Relaxed structures from a DFT study of Nb on Zr's site in ZrO2 (P21/c)

They can include metastable forms and reference structures, such as a clean host or a free molecule. Learned potentials proposed many of the starting structures, and made any amorphous part.

A periodic cell (NbO96Zr47, charge +1), relaxed in HSE06:
144
Lattice="-4.2653 -10.3944 -5.2491 4.2653 -10.3944 5.2491 -11.1837 5.1972 5.2491" pbc="T T T"
Zr -3.376 -10.166 -3.742
O -4.982 -8.98 -2.825
O -4.49 -11.706 -2.506
O -4.514 -6.549 -2.529
O -2.609 -14.708 -1.83
O -7.758 -9.497 -1.84
O -2.65 -9.508 -1.846
O -2.615 -4.31 -1.833
Zr -6.065 -10.623 -1.522
Zr -6.035 -5.411 -1.505
Zr -3.811 -13.209 -1.101
Zr -8.96 -8.013 -1.095
Zr -3.805 -8.01 -1.098
O -7.253 -12.09 -0.787
O -2.106 -12.103 -0.789
O -12.403 -6.898 -0.788
O -7.246 -6.894 -0.798
O -2.108 -6.9 -0.788
O -2.066 -17.327 -0.73
O -0.261 -19.494 -0.117
O -5.378 -14.333 -0.117
O -0.212 -14.349 -0.12
O -10.528 -9.13 -0.118
O -5.371 -9.135 -0.147
O -0.236 -9.133 -0.128
O -10.525 -3.933 -0.13
O -5.376 -3.941 -0.12
O -0.231 -3.928 -0.123
O -4.92 -11.669 0.123
O -10.072 -6.465 0.12
O -4.914 -6.461 0.116
O -3.035 -13.924 0.776
O -8.191 -8.699 0.781
O -3.049 -8.696 0.785
O -13.346 -3.507 0.776
O -8.187 -3.513 0.77
O -3.048 -3.49 0.793
Nb -1.362 -17.943 1.111
Zr -6.497 -12.771 1.103
Zr -1.342 -12.78 1.099
Zr -11.647 -7.576 1.099
Zr -6.491 -7.578 1.096
Zr -1.341 -7.582 1.098
Zr -11.64 -2.38 1.095
Zr -6.493 -2.379 1.1
Zr -1.34 -2.379 1.093
Zr -4.275 -15.366 1.509
Zr 0.91 -15.366 1.536
Zr -9.4 -10.172 1.529
Zr -4.245 -10.181 1.523
Zr 0.897 -10.181 1.521
Zr -9.401 -4.98 1.524
Zr -4.244 -4.977 1.533
Zr 0.899 -4.979 1.523
Zr -4.246 0.21 1.541
O -2.503 -16.572 1.788
O -7.699 -11.297 1.842
O -2.543 -11.305 1.839
O -12.856 -6.091 1.83
O -7.695 -6.104 1.836
O -2.534 -6.092 1.837
O -7.696 -0.909 1.842
O -2.545 -0.889 1.83
O -5.81 -14.263 2.495
O -0.675 -14.269 2.504
O -10.977 -9.065 2.507
O -5.81 -9.064 2.494
O -0.671 -9.064 2.504
O -10.977 -3.867 2.499
O -5.815 -3.857 2.506
O -0.663 -3.856 2.505
O -5.817 1.336 2.503
O -5.353 -16.923 2.742
O -5.365 -11.734 2.747
O -0.214 -11.735 2.747
O -10.524 -6.532 2.746
O -5.36 -6.532 2.742
O -10.516 -1.337 2.743
O -5.352 -1.32 2.745
O -10.52 -11.723 2.774
O -0.203 -6.539 2.753
O -8.638 -14.691 3.409
O -3.474 -14.719 3.378
O -8.634 -9.487 3.407
O -3.477 -9.5 3.41
O 1.654 -9.495 3.42
O -8.636 -4.294 3.402
O -3.486 -4.301 3.417
O -8.638 0.9 3.407
Zr -6.934 -15.817 3.726
Zr -12.086 -10.604 3.724
Zr -6.933 -10.616 3.724
Zr -1.777 -10.618 3.723
Zr -12.095 -5.418 3.716
Zr -6.933 -5.42 3.721
Zr -1.784 -5.42 3.722
Zr -12.079 -0.222 3.724
Zr -6.937 -0.219 3.728
Zr -9.842 -13.225 4.148
Zr -4.682 -13.221 4.144
Zr -9.838 -8.013 4.15
Zr -4.686 -8.02 4.146
Zr 0.464 -8.013 4.142
Zr -9.843 -2.822 4.147
Zr -9.842 2.377 4.145
Zr 0.459 -13.21 4.154
Zr -4.698 -2.821 4.153
O -8.159 -12.077 4.473
O -2.981 -12.103 4.456
O 2.163 -12.097 4.459
O -8.139 -6.892 4.466
O -2.97 -6.908 4.46
O -8.143 -1.695 4.472
O -6.255 -9.132 5.124
O -1.045 -9.13 5.143
O -6.264 -3.936 5.128
O -11.026 -11.707 5.438
O -5.805 -11.668 5.366
O -0.658 -11.662 5.376
O -10.964 -6.468 5.37
O -5.799 -6.466 5.366
O -0.637 -6.467 5.373
O -10.961 -1.264 5.37
O -5.81 -1.269 5.38
O -10.958 3.946 5.362
O -9.078 -8.695 6.04
O -3.917 -8.706 6.029
O -9.085 -3.503 6.034
O -3.931 -3.499 6.033
O -9.082 1.694 6.037
O 1.319 -8.657 6.072
Zr -7.372 -7.575 6.347
Zr -2.226 -7.578 6.351
Zr -7.381 -2.383 6.352
Zr -5.133 -10.179 6.772
Zr -5.134 -4.982 6.77
O -8.589 -11.305 7.094
O -8.581 -6.095 7.089
O -3.423 -6.097 7.085
O -8.593 -0.919 7.112
O -6.705 -9.066 7.75
O -6.703 -3.866 7.754
O -6.247 -6.533 7.991
Zr -7.822 -5.414 8.969

A periodic cell (NbO96Zr47, net moment 1 μB), relaxed in HSE06:
144
Lattice="-4.2653 -10.3944 -5.2491 4.2653 -10.3944 5.2491 -11.1837 5.1972 5.2491" pbc="T T T"
Nb -3.364 -10.151 -3.706
O -4.926 -9.069 -2.744
O -4.466 -11.715 -2.501
O -4.483 -6.534 -2.504
O -2.641 -9.52 -1.869
O -2.604 -14.691 -1.838
O -7.753 -9.49 -1.837
O -2.603 -4.299 -1.836
Zr -6.044 -10.613 -1.53
Zr -6.051 -5.414 -1.526
Zr -3.807 -13.21 -1.101
Zr -8.96 -8.015 -1.097
Zr -3.815 -8.009 -1.1
O -2.098 -17.297 -0.787
O -7.253 -12.092 -0.786
O -2.104 -12.091 -0.782
O -12.393 -6.906 -0.795
O -7.253 -6.894 -0.785
O -2.098 -6.909 -0.798
O -0.22 -19.531 -0.101
O -5.378 -14.326 -0.123
O -0.23 -14.327 -0.121
O -10.528 -9.131 -0.122
O -5.381 -9.125 -0.121
O -0.237 -9.135 -0.13
O -10.533 -3.932 -0.122
O -5.371 -3.929 -0.121
O -0.228 -3.927 -0.122
O -4.922 -11.658 0.122
O -10.072 -6.46 0.123
O -4.918 -6.46 0.12
O -3.046 -13.892 0.787
O -8.198 -8.693 0.79
O -3.042 -8.704 0.774
O -13.38 -3.515 0.794
O -8.198 -3.499 0.786
O -3.035 -3.487 0.792
Zr -1.34 -17.976 1.1
Zr -6.493 -12.773 1.098
Zr -1.341 -12.774 1.103
Zr -11.657 -7.572 1.096
Zr -6.492 -7.575 1.099
Zr -1.341 -7.58 1.096
Zr -11.649 -2.383 1.102
Zr -6.492 -2.378 1.099
Zr -1.316 -2.348 1.104
Zr -4.249 -15.372 1.524
Zr 0.896 -15.372 1.525
Zr -9.403 -10.173 1.525
Zr -4.251 -10.175 1.525
Zr 0.902 -10.179 1.527
Zr -9.403 -4.977 1.522
Zr -4.241 -4.968 1.523
Zr 0.897 -4.977 1.525
Zr -4.25 0.221 1.53
O -2.543 -16.49 1.837
O -7.698 -11.295 1.841
O -2.545 -11.295 1.84
O -12.896 -6.121 1.833
O -7.7 -6.097 1.838
O -2.542 -6.096 1.831
O -7.697 -0.901 1.836
O -2.55 -0.899 1.846
O -5.82 -14.257 2.502
O -0.668 -14.257 2.505
O -10.971 -9.059 2.503
O -5.821 -9.062 2.503
O -0.667 -9.061 2.501
O -10.983 -3.868 2.498
O -5.82 -3.862 2.502
O -0.666 -3.853 2.503
O -5.822 1.334 2.503
O -5.364 -16.926 2.745
O -10.517 -11.729 2.746
O -5.366 -11.728 2.748
O -10.537 -6.528 2.743
O -5.366 -6.53 2.744
O -0.214 -6.531 2.746
O -10.518 -1.339 2.743
O -5.366 -1.333 2.748
O -0.211 -11.729 2.75
O -8.639 -14.694 3.409
O -3.489 -14.691 3.412
O -8.643 -9.499 3.416
O -3.486 -9.492 3.407
O 1.666 -9.497 3.414
O -8.646 -4.3 3.409
O -3.489 -4.299 3.412
O -8.64 0.896 3.405
Zr -6.934 -15.812 3.721
Zr -12.085 -10.615 3.723
Zr -6.939 -10.617 3.725
Zr -1.783 -10.615 3.724
Zr -12.094 -5.423 3.714
Zr -6.935 -5.417 3.721
Zr -1.783 -5.416 3.722
Zr -12.082 -0.218 3.724
Zr -6.938 -0.219 3.724
Zr -9.849 -13.218 4.147
Zr -4.693 -8.015 4.148
Zr 0.46 -8.017 4.149
Zr -9.847 -2.822 4.148
Zr -4.695 -13.212 4.15
Zr 0.469 -13.21 4.159
Zr -9.847 -8.015 4.15
Zr -4.692 -2.816 4.15
Zr -9.842 2.381 4.151
O -8.142 -12.107 4.467
O -2.989 -12.092 4.463
O 2.18 -12.086 4.47
O -8.142 -6.896 4.461
O -2.986 -6.896 4.459
O -8.142 -1.701 4.462
O -6.263 -9.132 5.125
O -1.112 -9.129 5.126
O -6.265 -3.933 5.128
O -10.956 -11.659 5.371
O -5.814 -11.663 5.373
O -0.655 -11.658 5.373
O -10.956 -6.464 5.37
O -5.808 -6.463 5.369
O -0.655 -6.461 5.37
O -10.959 -1.265 5.369
O -5.81 -1.266 5.372
O -10.905 3.941 5.378
O -9.084 -8.696 6.036
O -3.932 -8.695 6.032
O 1.218 -8.694 6.037
O -9.087 -3.499 6.034
O -3.933 -3.497 6.036
O -9.074 1.679 6.025
Zr -7.378 -7.576 6.348
Zr -2.226 -7.577 6.346
Zr -7.38 -2.379 6.347
Zr -5.135 -10.175 6.773
Zr -5.134 -4.979 6.773
O -8.585 -11.3 7.086
O -8.578 -6.098 7.091
O -3.429 -6.095 7.082
O -8.583 -0.904 7.089
O -6.708 -9.063 7.75
O -6.708 -3.863 7.757
O -6.248 -6.532 7.993
Zr -7.807 -5.413 8.981

A periodic cell (NbO96Zr47, charge -1, net moment 2 μB), relaxed in HSE06:
144
Lattice="-4.2653 -10.3944 -5.2491 4.2653 -10.3944 5.2491 -11.1837 5.1972 5.2491" pbc="T T T"
Nb -3.415 -10.177 -3.692
O -5.024 -9.045 -2.685
O -4.495 -11.757 -2.497
O -4.464 -6.523 -2.505
O -2.604 -14.696 -1.837
O -7.78 -9.515 -1.816
O -2.613 -9.479 -1.844
O -2.605 -4.292 -1.835
Zr -6.041 -10.609 -1.53
Zr -6.047 -5.421 -1.53
Zr -3.811 -13.217 -1.105
Zr -8.962 -8.02 -1.092
Zr -3.814 -8.023 -1.108
O -2.105 -17.291 -0.782
O -7.254 -12.103 -0.784
O -2.11 -12.091 -0.785
O -12.387 -6.917 -0.804
O -7.25 -6.905 -0.789
O -2.102 -6.894 -0.789
O -0.27 -19.512 -0.114
O -5.378 -14.328 -0.124
O -0.231 -14.326 -0.122
O -10.524 -9.141 -0.12
O -5.383 -9.132 -0.096
O -0.23 -9.13 -0.125
O -10.52 -3.936 -0.127
O -5.377 -3.931 -0.122
O -0.233 -3.944 -0.122
O -4.921 -11.659 0.123
O -10.069 -6.461 0.124
O -4.922 -6.458 0.12
O -3.047 -13.892 0.79
O -8.203 -8.685 0.801
O -3.046 -8.697 0.786
O -13.334 -3.459 0.772
O -8.196 -3.496 0.788
O -3.041 -3.493 0.79
Zr -1.318 -17.995 1.11
Zr -6.492 -12.771 1.097
Zr -1.343 -12.771 1.097
Zr -11.658 -7.562 1.105
Zr -6.49 -7.576 1.099
Zr -1.341 -7.581 1.095
Zr -11.669 -2.392 1.09
Zr -6.493 -2.379 1.1
Zr -1.32 -2.349 1.095
Zr -4.241 -15.377 1.527
Zr 0.899 -15.37 1.525
Zr -9.406 -10.175 1.531
Zr -4.253 -10.174 1.527
Zr 0.901 -10.177 1.527
Zr -9.403 -4.977 1.525
Zr -4.242 -4.972 1.521
Zr 0.899 -4.979 1.524
Zr -4.251 0.22 1.533
O -2.537 -16.491 1.839
O -7.689 -11.282 1.83
O -2.546 -11.292 1.837
O -12.841 -6.105 1.834
O -7.691 -6.089 1.834
O -2.544 -6.098 1.835
O -7.696 -0.9 1.833
O -2.563 -0.902 1.848
O -5.814 -14.258 2.5
O -0.673 -14.255 2.503
O -10.973 -9.057 2.506
O -5.82 -9.057 2.512
O -0.672 -9.065 2.501
O -10.965 -3.862 2.503
O -5.817 -3.864 2.501
O -0.67 -3.874 2.498
O -5.83 1.335 2.503
O -5.361 -16.929 2.747
O -5.363 -11.728 2.744
O -0.216 -11.729 2.747
O -10.506 -6.526 2.75
O -5.362 -6.532 2.743
O -0.215 -6.538 2.748
O -10.513 -11.732 2.751
O -10.513 -1.332 2.753
O -5.373 -1.338 2.75
O -8.627 -14.7 3.4
O -3.489 -14.697 3.417
O -8.642 -9.495 3.418
O -3.491 -9.498 3.414
O 1.658 -9.498 3.415
O -8.634 -4.295 3.411
O -3.491 -4.305 3.415
O -8.644 0.885 3.412
Zr -6.932 -15.816 3.724
Zr -12.081 -10.625 3.729
Zr -6.933 -10.613 3.725
Zr -1.783 -10.614 3.724
Zr -12.102 -5.413 3.7
Zr -6.931 -5.415 3.719
Zr -1.78 -5.418 3.721
Zr -12.084 -0.22 3.725
Zr -6.94 -0.219 3.727
Zr -9.848 -8.011 4.149
Zr -9.845 -2.819 4.15
Zr -9.832 -13.239 4.181
Zr -4.696 -13.211 4.151
Zr 0.461 -13.211 4.157
Zr -4.693 -8.015 4.152
Zr 0.465 -8.018 4.156
Zr -4.689 -2.816 4.152
Zr -9.852 2.388 4.151
O -8.131 -12.09 4.444
O -2.985 -12.098 4.458
O 2.142 -12.073 4.471
O -8.135 -6.894 4.458
O -2.985 -6.903 4.457
O -8.134 -1.705 4.466
O -6.267 -9.127 5.131
O -1.118 -9.13 5.125
O -6.262 -3.935 5.129
O -10.95 3.892 5.316
O -10.953 -11.655 5.374
O -5.801 -11.656 5.365
O -0.662 -11.656 5.375
O -10.959 -6.461 5.37
O -5.802 -6.462 5.362
O -0.658 -6.46 5.372
O -10.951 -1.272 5.375
O -5.805 -1.271 5.378
O -9.087 -8.682 6.038
O -3.935 -8.694 6.038
O 1.204 -8.688 6.049
O -9.079 -3.502 6.038
O -3.931 -3.496 6.038
O -9.083 1.689 6.032
Zr -7.376 -7.573 6.346
Zr -2.225 -7.579 6.347
Zr -7.372 -2.382 6.357
Zr -5.141 -10.18 6.778
Zr -5.133 -4.98 6.774
O -8.567 -11.264 7.079
O -8.579 -6.098 7.091
O -3.422 -6.094 7.077
O -8.579 -0.906 7.09
O -6.707 -9.053 7.753
O -6.701 -3.871 7.759
O -6.239 -6.529 7.974
Zr -7.804 -5.417 8.985

A periodic cell (NbO96Zr47, charge +1), relaxed in DD-r2SCAN (20.6% exact exchange):
144
Lattice="-4.2734 -10.3983 -5.2344 4.2734 -10.3983 5.2344 -11.1317 5.1992 5.2344" pbc="T T T"
Zr -3.382 -10.174 -3.728
O -4.989 -8.98 -2.806
O -4.48 -11.712 -2.504
O -4.505 -6.553 -2.529
O -2.628 -14.736 -1.802
O -7.761 -9.521 -1.813
O -2.669 -9.534 -1.818
O -2.636 -4.337 -1.804
Zr -6.052 -10.618 -1.517
Zr -6.025 -5.407 -1.5
Zr -3.807 -13.207 -1.097
Zr -8.941 -8.009 -1.09
Zr -3.801 -8.005 -1.093
O -7.218 -12.116 -0.805
O -2.087 -12.129 -0.807
O -12.355 -6.923 -0.805
O -7.214 -6.918 -0.812
O -2.088 -6.926 -0.807
O -2.049 -17.353 -0.745
O -0.274 -19.498 -0.104
O -0.222 -14.353 -0.112
O -5.372 -14.338 -0.108
O -10.508 -9.133 -0.11
O -5.366 -9.138 -0.137
O -0.245 -9.136 -0.119
O -10.505 -3.934 -0.121
O -5.371 -3.942 -0.112
O -0.24 -3.929 -0.115
O -4.899 -11.669 0.118
O -10.037 -6.462 0.116
O -4.894 -6.459 0.11
O -3.04 -13.904 0.796
O -8.184 -8.676 0.802
O -3.056 -8.672 0.806
O -13.325 -3.481 0.797
O -8.18 -3.488 0.789
O -3.056 -3.464 0.814
Nb -1.352 -17.955 1.109
Zr -6.473 -12.779 1.101
Zr -1.334 -12.787 1.098
Zr -11.609 -7.581 1.098
Zr -6.468 -7.584 1.095
Zr -1.334 -7.588 1.096
Zr -11.602 -2.384 1.093
Zr -6.47 -2.383 1.099
Zr -1.332 -2.383 1.092
Zr -4.257 -15.375 1.508
Zr 0.91 -15.375 1.532
Zr -9.371 -10.18 1.526
Zr -4.23 -10.188 1.52
Zr 0.897 -10.188 1.519
Zr -9.371 -4.985 1.522
Zr -4.229 -4.982 1.529
Zr 0.899 -4.984 1.521
Zr -4.231 0.207 1.538
O -2.476 -16.554 1.766
O -7.653 -11.274 1.817
O -2.512 -11.283 1.815
O -12.796 -6.067 1.806
O -7.65 -6.08 1.813
O -2.504 -6.067 1.811
O -7.651 -0.883 1.818
O -2.513 -0.862 1.805
O -5.793 -14.265 2.496
O -0.673 -14.271 2.503
O -10.945 -9.063 2.508
O -5.794 -9.063 2.496
O -0.668 -9.062 2.505
O -10.945 -3.864 2.501
O -5.798 -3.854 2.507
O -0.661 -3.854 2.506
O -5.8 1.341 2.504
O -5.321 -16.93 2.73
O -5.332 -11.738 2.734
O -0.196 -11.739 2.735
O -10.478 -6.534 2.734
O -5.327 -6.534 2.729
O -0.187 -6.541 2.74
O -10.469 -1.337 2.73
O -5.32 -1.321 2.733
O -10.473 -11.727 2.761
O -8.62 -14.718 3.423
O -3.468 -14.743 3.39
O -8.616 -9.513 3.421
O -3.473 -9.526 3.424
O 1.644 -9.521 3.434
O -8.617 -4.317 3.416
O -3.483 -4.325 3.43
O -8.619 0.879 3.42
Zr -6.901 -15.814 3.717
Zr -12.038 -10.601 3.715
Zr -6.899 -10.612 3.715
Zr -1.757 -10.614 3.715
Zr -12.047 -5.412 3.708
Zr -6.899 -5.414 3.712
Zr -1.765 -5.414 3.713
Zr -12.031 -0.215 3.715
Zr -6.903 -0.211 3.719
Zr -9.802 -13.221 4.14
Zr -4.656 -13.218 4.134
Zr 0.471 -13.208 4.144
Zr -9.798 -8.008 4.14
Zr -4.66 -8.015 4.136
Zr 0.475 -8.007 4.132
Zr -9.802 -2.815 4.138
Zr -4.671 -2.814 4.144
Zr -9.801 2.386 4.135
O -8.101 -12.104 4.441
O -2.938 -12.129 4.425
O 2.191 -12.125 4.426
O -8.082 -6.916 4.435
O -2.928 -6.933 4.427
O -8.086 -1.717 4.44
O -6.227 -9.135 5.118
O -1.031 -9.132 5.137
O -6.236 -3.937 5.123
O -5.762 -11.667 5.346
O -10.906 -6.465 5.35
O -5.755 -6.464 5.347
O -10.9 3.954 5.342
O -10.967 -11.707 5.416
O -0.629 -11.661 5.356
O -0.608 -6.465 5.354
O -10.903 -1.26 5.35
O -5.766 -1.265 5.36
O -9.05 -8.671 6.046
O -3.902 -8.682 6.035
O -9.055 -3.478 6.04
O -3.915 -3.473 6.039
O -9.053 1.722 6.043
O 1.322 -8.636 6.077
Zr -7.326 -7.581 6.332
Zr -2.195 -7.583 6.335
Zr -7.335 -2.387 6.336
Zr -5.095 -10.186 6.754
Zr -5.096 -4.986 6.753
O -3.37 -6.072 7.045
O -8.521 -11.281 7.053
O -8.513 -6.07 7.051
O -8.525 -0.893 7.073
O -6.666 -9.064 7.736
O -6.664 -3.863 7.742
O -6.193 -6.535 7.964
Zr -7.766 -5.408 8.946

A periodic cell (NbO96Zr47, net moment 1 μB), relaxed in DD-r2SCAN (20.6% exact exchange):
144
Lattice="-4.2734 -10.3983 -5.2344 4.2734 -10.3983 5.2344 -11.1317 5.1992 5.2344" pbc="T T T"
Nb -3.371 -10.159 -3.692
O -4.933 -9.068 -2.727
O -4.455 -11.721 -2.499
O -4.471 -6.537 -2.502
O -2.621 -14.721 -1.811
O -7.756 -9.519 -1.809
O -2.659 -9.548 -1.843
O -2.62 -4.326 -1.808
Zr -6.031 -10.611 -1.524
Zr -6.037 -5.41 -1.52
Zr -3.802 -13.209 -1.096
Zr -8.939 -8.013 -1.093
Zr -3.809 -8.007 -1.096
O -2.077 -17.328 -0.805
O -7.217 -12.122 -0.804
O -2.084 -12.119 -0.798
O -12.344 -6.931 -0.812
O -7.216 -6.922 -0.804
O -2.077 -6.937 -0.816
O -0.225 -19.54 -0.093
O -5.37 -14.334 -0.115
O -0.237 -14.335 -0.113
O -10.505 -9.137 -0.114
O -5.373 -9.131 -0.113
O -0.244 -9.141 -0.122
O -10.509 -3.936 -0.115
O -5.363 -3.933 -0.113
O -0.235 -3.93 -0.114
O -4.9 -11.66 0.117
O -10.035 -6.46 0.117
O -4.895 -6.46 0.114
O -3.052 -13.872 0.808
O -8.189 -8.672 0.811
O -3.047 -8.683 0.793
O -13.351 -3.496 0.809
O -8.189 -3.475 0.806
O -3.04 -3.465 0.811
Zr -1.33 -17.987 1.098
Zr -6.469 -12.783 1.096
Zr -1.331 -12.783 1.101
Zr -11.616 -7.58 1.095
Zr -6.467 -7.583 1.097
Zr -1.331 -7.588 1.094
Zr -11.61 -2.389 1.099
Zr -6.467 -2.384 1.097
Zr -1.307 -2.356 1.102
Zr -4.232 -15.383 1.521
Zr 0.899 -15.383 1.521
Zr -9.372 -10.182 1.522
Zr -4.234 -10.184 1.522
Zr 0.905 -10.188 1.523
Zr -9.371 -4.984 1.519
Zr -4.224 -4.976 1.52
Zr 0.9 -4.984 1.521
Zr -4.233 0.216 1.526
O -2.51 -16.471 1.811
O -7.651 -11.274 1.816
O -2.513 -11.274 1.816
O -12.833 -6.102 1.811
O -7.652 -6.074 1.813
O -2.51 -6.074 1.806
O -7.649 -0.876 1.81
O -2.517 -0.876 1.82
O -5.8 -14.26 2.503
O -0.663 -14.26 2.506
O -10.937 -9.059 2.503
O -5.802 -9.063 2.504
O -0.662 -9.063 2.501
O -10.949 -3.867 2.499
O -5.801 -3.861 2.503
O -0.662 -3.852 2.504
O -5.802 1.337 2.503
O -5.33 -16.934 2.732
O -10.468 -11.735 2.732
O -5.332 -11.734 2.735
O -0.191 -11.735 2.737
O -10.486 -6.532 2.73
O -5.331 -6.535 2.731
O -0.195 -6.536 2.733
O -10.47 -1.342 2.73
O -5.333 -1.335 2.734
O -8.617 -14.723 3.419
O -3.483 -14.722 3.425
O -8.623 -9.527 3.428
O -3.481 -9.52 3.42
O 1.657 -9.525 3.427
O -8.625 -4.326 3.422
O -3.483 -4.325 3.424
O -8.62 0.873 3.418
Zr -6.898 -15.812 3.712
Zr -12.034 -10.613 3.714
Zr -6.903 -10.616 3.716
Zr -1.762 -10.613 3.715
Zr -12.043 -5.42 3.704
Zr -6.899 -5.413 3.712
Zr -1.761 -5.413 3.713
Zr -12.032 -0.213 3.715
Zr -6.901 -0.213 3.715
Zr -9.805 -13.217 4.136
Zr -4.666 -13.212 4.14
Zr 0.482 -13.21 4.148
Zr -9.803 -8.013 4.139
Zr -4.665 -8.013 4.138
Zr 0.474 -8.015 4.138
Zr -9.804 -2.817 4.138
Zr -4.664 -2.812 4.14
Zr -9.798 2.388 4.14
O -8.084 -12.134 4.435
O -2.945 -12.122 4.431
O 2.21 -12.117 4.437
O -8.082 -6.923 4.428
O -2.942 -6.923 4.426
O -8.083 -1.726 4.429
O -6.233 -9.137 5.119
O -1.096 -9.135 5.119
O -6.234 -3.937 5.121
O -10.896 -6.464 5.349
O -5.763 -6.463 5.348
O -0.624 -6.462 5.349
O -10.899 -1.262 5.349
O -10.896 -11.661 5.351
O -5.768 -11.665 5.352
O -0.624 -11.66 5.352
O -5.764 -1.264 5.351
O -10.847 3.948 5.359
O -9.052 -8.674 6.041
O -3.915 -8.674 6.038
O 1.221 -8.672 6.043
O -9.055 -3.475 6.04
O -3.916 -3.474 6.04
O -9.042 1.705 6.03
Zr -7.331 -7.584 6.331
Zr -2.193 -7.584 6.329
Zr -7.333 -2.384 6.33
Zr -5.096 -10.184 6.755
Zr -5.095 -4.985 6.755
O -8.516 -11.28 7.046
O -3.374 -6.073 7.042
O -8.513 -0.879 7.049
O -8.507 -6.075 7.05
O -6.666 -9.064 7.736
O -6.666 -3.862 7.743
O -6.192 -6.536 7.966
Zr -7.748 -5.41 8.958

A periodic cell (NbO96Zr47, charge -1, net moment 2 μB), relaxed in DD-r2SCAN (20.6% exact exchange):
144
Lattice="-4.2734 -10.3983 -5.2344 4.2734 -10.3983 5.2344 -11.1317 5.1992 5.2344" pbc="T T T"
Nb -3.418 -10.184 -3.682
O -5.025 -9.041 -2.674
O -4.491 -11.767 -2.494
O -4.455 -6.527 -2.505
O -2.621 -14.724 -1.812
O -7.782 -9.542 -1.791
O -2.625 -9.501 -1.817
O -2.623 -4.318 -1.81
Zr -6.029 -10.608 -1.526
Zr -6.035 -5.417 -1.525
Zr -3.807 -13.216 -1.102
Zr -8.942 -8.018 -1.09
Zr -3.81 -8.019 -1.105
O -2.087 -17.32 -0.802
O -7.219 -12.131 -0.804
O -2.092 -12.117 -0.801
O -12.339 -6.941 -0.822
O -7.215 -6.932 -0.808
O -2.083 -6.917 -0.806
O -0.275 -19.52 -0.11
O -5.371 -14.335 -0.117
O -0.238 -14.332 -0.115
O -10.502 -9.146 -0.114
O -5.375 -9.138 -0.091
O -0.236 -9.134 -0.118
O -10.498 -3.939 -0.12
O -5.372 -3.935 -0.115
O -0.241 -3.947 -0.115
O -4.9 -11.66 0.118
O -10.032 -6.461 0.117
O -4.901 -6.458 0.114
O -3.054 -13.873 0.81
O -8.195 -8.663 0.819
O -3.053 -8.674 0.806
O -8.188 -3.471 0.808
O -3.048 -3.473 0.807
O -13.308 -3.435 0.788
Zr -1.312 -18.004 1.107
Zr -6.468 -12.78 1.094
Zr -1.334 -12.78 1.094
Zr -11.617 -7.57 1.101
Zr -6.466 -7.584 1.096
Zr -1.332 -7.588 1.092
Zr -11.628 -2.396 1.087
Zr -6.469 -2.385 1.097
Zr -1.314 -2.359 1.093
Zr -4.227 -15.387 1.523
Zr 0.901 -15.38 1.52
Zr -9.374 -10.184 1.526
Zr -4.237 -10.182 1.522
Zr 0.902 -10.185 1.522
Zr -9.372 -4.983 1.521
Zr -4.227 -4.979 1.517
Zr 0.901 -4.985 1.519
Zr -4.235 0.215 1.529
O -2.507 -16.472 1.813
O -7.642 -11.261 1.804
O -2.515 -11.271 1.812
O -12.776 -6.089 1.813
O -7.643 -6.065 1.807
O -2.513 -6.076 1.81
O -7.649 -0.874 1.806
O -2.532 -0.879 1.82
O -5.796 -14.26 2.5
O -0.67 -14.258 2.503
O -10.939 -9.058 2.506
O -5.801 -9.057 2.511
O -0.669 -9.065 2.5
O -10.93 -3.861 2.502
O -5.799 -3.862 2.501
O -0.667 -3.876 2.497
O -5.811 1.338 2.502
O -5.328 -16.937 2.733
O -10.465 -11.738 2.737
O -5.33 -11.734 2.731
O -0.198 -11.735 2.732
O -10.454 -6.531 2.736
O -5.329 -6.537 2.73
O -0.196 -6.543 2.733
O -10.465 -1.334 2.739
O -5.339 -1.34 2.736
O -8.606 -14.727 3.409
O -3.485 -14.728 3.429
O -8.622 -9.523 3.429
O -3.486 -9.526 3.427
O 1.648 -9.525 3.426
O -8.614 -4.321 3.423
O -3.486 -4.331 3.427
O -8.624 0.862 3.424
Zr -6.897 -15.816 3.714
Zr -12.031 -10.622 3.718
Zr -6.898 -10.611 3.715
Zr -1.763 -10.612 3.714
Zr -12.051 -5.411 3.689
Zr -6.895 -5.411 3.709
Zr -1.76 -5.415 3.71
Zr -12.034 -0.214 3.714
Zr -6.905 -0.214 3.717
Zr -4.668 -13.21 4.139
Zr 0.472 -13.211 4.144
Zr -9.804 -8.008 4.138
Zr -4.666 -8.012 4.14
Zr 0.477 -8.016 4.143
Zr -9.802 -2.815 4.138
Zr -4.661 -2.811 4.14
Zr -9.808 2.395 4.14
Zr -9.79 -13.238 4.168
O -8.071 -12.119 4.409
O -2.942 -12.127 4.424
O 2.169 -12.103 4.436
O -8.077 -6.921 4.424
O -2.942 -6.93 4.423
O -8.076 -1.73 4.432
O -6.236 -9.133 5.123
O -1.102 -9.135 5.118
O -6.231 -3.938 5.121
O -5.756 -11.657 5.344
O -10.9 -6.461 5.348
O -5.758 -6.461 5.341
O -0.628 -6.46 5.35
O -10.898 3.896 5.299
O -10.896 -11.656 5.352
O -0.632 -11.658 5.353
O -10.893 -1.269 5.353
O -5.761 -1.269 5.356
O -9.056 -8.66 6.042
O -3.919 -8.671 6.043
O -9.048 -3.478 6.042
O -3.915 -3.471 6.042
O -9.051 1.714 6.035
O 1.206 -8.666 6.052
Zr -7.33 -7.58 6.329
Zr -2.194 -7.586 6.329
Zr -7.325 -2.388 6.339
Zr -5.102 -10.188 6.759
Zr -5.093 -4.985 6.754
O -8.497 -11.243 7.037
O -8.51 -6.074 7.05
O -3.368 -6.071 7.036
O -8.509 -0.881 7.049
O -6.665 -9.053 7.738
O -6.66 -3.869 7.742
O -6.184 -6.532 7.947
Zr -7.747 -5.413 8.961
